Relaxed point defects in PtSnSb (P2/m)

Each is one defect in a periodic cell, named by the atoms that it adds and removes. Nearby atoms may have rearranged, and its site needn't be the most stable one. Unless it was free, the lattice is the bulk crystal's, which may come from another functional.

One Sn vacancy (Pt16Sb16Sn15), relaxed in r2SCAN:
47
Lattice="5.2333 -7.8758 6.6581 -10.4666 0 -13.3161 0.394 0 -13.3031" pbc="T T T"
Sb -6.454 -1.94 -20.887
Pt -4.864 -3.905 -19.975
Pt -4.855 0 -19.97
Sb -8.703 -1.959 -19.074
Sn -6.035 -3.941 -17.568
Sn -6.077 0 -17.568
Pt -7.659 -1.995 -16.638
Pt -2.239 -1.948 -16.628
Sn -3.824 -3.925 -15.71
Sn -9.214 0 -15.701
Sn -3.87 0 -15.712
Sb -1.221 -5.936 -14.229
Sb -6.609 -1.979 -14.201
Sb -1.18 -1.972 -14.181
Pt 0.369 -3.971 -13.317
Pt -5.036 -3.944 -13.31
Pt -10.435 0 -13.284
Pt -5.061 0 -13.298
Sb -3.469 -5.917 -12.416
Sb -8.895 -2.011 -12.435
Sb -3.479 -1.963 -12.413
Sn -6.232 -3.995 -10.908
Sn -0.801 -3.935 -10.91
Sn -6.325 0 -10.884
Sn -0.87 0 -10.945
Pt -2.425 -5.88 -9.98
Pt 2.994 -5.928 -9.97
Pt -7.809 -2.048 -10.038
Pt -2.388 -1.954 -9.975
Sn 1.41 -3.951 -9.052
Sn -4.029 -3.9 -9.054
Sn -4.057 0 -9.09
Sb -1.376 -5.897 -7.543
Sb 4.053 -5.904 -7.523
Sb -1.36 -1.953 -7.538
Pt 0.197 -3.932 -6.652
Pt 0.146 0 -6.562
Sb -3.662 -5.865 -5.777
Sb 1.755 -5.913 -5.755
Sb -3.67 -1.955 -5.779
Sn -0.998 -3.88 -4.25
Sn -1.004 0 -4.165
Pt -2.576 -5.827 -3.379
Pt 2.845 -5.922 -3.317
Sn 1.204 -3.976 -2.396
Sb 3.873 -5.923 -0.88
Sb 1.563 -5.92 0.879
